Relaxed crystal structures

BiNbO4 (P3121), relaxed in r2SCAN:
{"group": "P3_121", "cell": {"a": 7.748, "c": 7.13}, "sites": [["Bi", "3b", 0.5068, 0, "5/6"], ["Nb", "3a", 0.4389, 0, "1/3"], ["O", "6c", 0.402, 0.193, 0.4463], ["O", "6c", 0.5081, 0.8887, 0.5273]]}

LaNbO4 (P3121), relaxed in r2SCAN:
{"group": "P3_121", "cell": {"a": 7.496, "c": 7.153}, "sites": [["La", "3b", 0.4822, 0, "5/6"], ["Nb", "3a", 0.462, 0, "1/3"], ["O", "6c", 0.4063, 0.1564, 0.4943], ["O", "6c", 0.5194, 0.8471, 0.5]]}

BiNbO4 (P21), relaxed in SCAN:
{"group": "P2_1", "cell": {"a": 5.96, "b": 7.093, "c": 5.839, "beta": 114.48}, "sites": [["Bi", "2a", 0.6167, 0.007, 0.4556], ["Nb", "2a", -0.0276, 0.1937, 0.055], ["O", "2a", 0.7105, 0.2394, 0.7209], ["O", "2a", 0.8427, 0.0904, 0.2576], ["O", "2a", 0.3242, 0.1928, 0.2348], ["O", "2a", 1.0191, 0.959, 0.8778]]}

BiNbO4 (P21), relaxed in r2SCAN:
{"group": "P2_1", "cell": {"a": 5.989, "b": 7.161, "c": 5.832, "beta": 114.76}, "sites": [["Bi", "2a", 0.6199, 0.007, 0.4533], ["Nb", "2a", 0.9744, 0.1918, 0.0542], ["O", "2a", 0.7163, 0.2359, 0.7161], ["O", "2a", 0.8418, 0.0945, 0.2574], ["O", "2a", 0.325, 0.1884, 0.2352], ["O", "2a", 0.0161, 0.9548, 0.8806]]}

BiNbO4 (P32), relaxed in r2SCAN:
{"group": "P3_2", "cell": {"a": 5.999, "c": 11.383}, "sites": [["Bi", "3a", 0.7372, 0.3401, 0.009], ["Nb", "3a", 0.0284, 0.0171, 0.1312], ["O", "3a", 0.8712, 0.2228, 0.1619], ["O", "3a", 0.368, 0.1294, 0.0842], ["O", "3a", 0.9549, 0.078, 0.9605], ["O", "3a", 0.812, 0.6636, 0.1208]]}

BiNbO4 (R3), relaxed in SCAN:
{"group": "R3", "cell": {"a": 10.452, "c": 11.334}, "sites": [["Bi", "9b", 0.3138, 0.2963, 0.007], ["Nb", "9b", 0.3439, 0.0043, 0.132], ["O", "9b", 0.3348, 0.1803, 0.1615], ["O", "9b", 0.5107, 0.9963, 0.0833], ["O", "9b", 0.3305, 0.0601, 0.96], ["O", "9b", 0.1618, 0.831, 0.1234]]}

BiNbO4 (C2), relaxed in SCAN:
{"group": "C2", "cell": {"a": 12.349, "b": 8.239, "c": 7.171, "beta": 91.88}, "sites": [["Bi", "2a", 0, 0, 0], ["Bi", "4c", 0.2449, 0.7725, 0.3004], ["Nb", "2b", 0, 0.0438, 0.5], ["Nb", "4c", 0.2183, 0.7055, 0.8088], ["O", "4c", 0.0666, 0.9294, 0.3102], ["O", "4c", 0.0967, 0.1686, 0.6332], ["O", "4c", 0.1159, 0.8062, 0.9502], ["O", "4c", 0.1661, 0.1909, 0.0307], ["O", "4c", 0.1796, 0.4957, 0.737], ["O", "4c", 0.2411, 0.8283, 0.5958]]}

BiNbO4 (Cmc21), relaxed in SCAN:
{"group": "Cmc2_1", "cell": {"a": 6.186, "b": 9.394, "c": 7.486}, "sites": [["Bi", "4a", 0, 0.0124, 0], ["Nb", "4a", 0, 0.3533, 0.2689], ["O", "4a", 0, 0.225, 0.4487], ["O", "4a", 0, 0.2595, 0.0588], ["O", "8b", 0.2453, 0.0347, 0.7848]]}

BiNbO4 (Cmc21), relaxed in SCAN:
{"group": "Cmc2_1", "cell": {"a": 3.934, "b": 11.113, "c": 7.841}, "sites": [["Bi", "4a", 0, 0.2299, 0], ["Nb", "4a", 0, 0.4895, 0.3002], ["O", "4a", 0, 0.0344, 0.8402], ["O", "4a", 0, 0.3187, 0.3916], ["O", "4a", 0, 0.3408, 0.7713], ["O", "4a", 0, 0.4493, 0.0712]]}
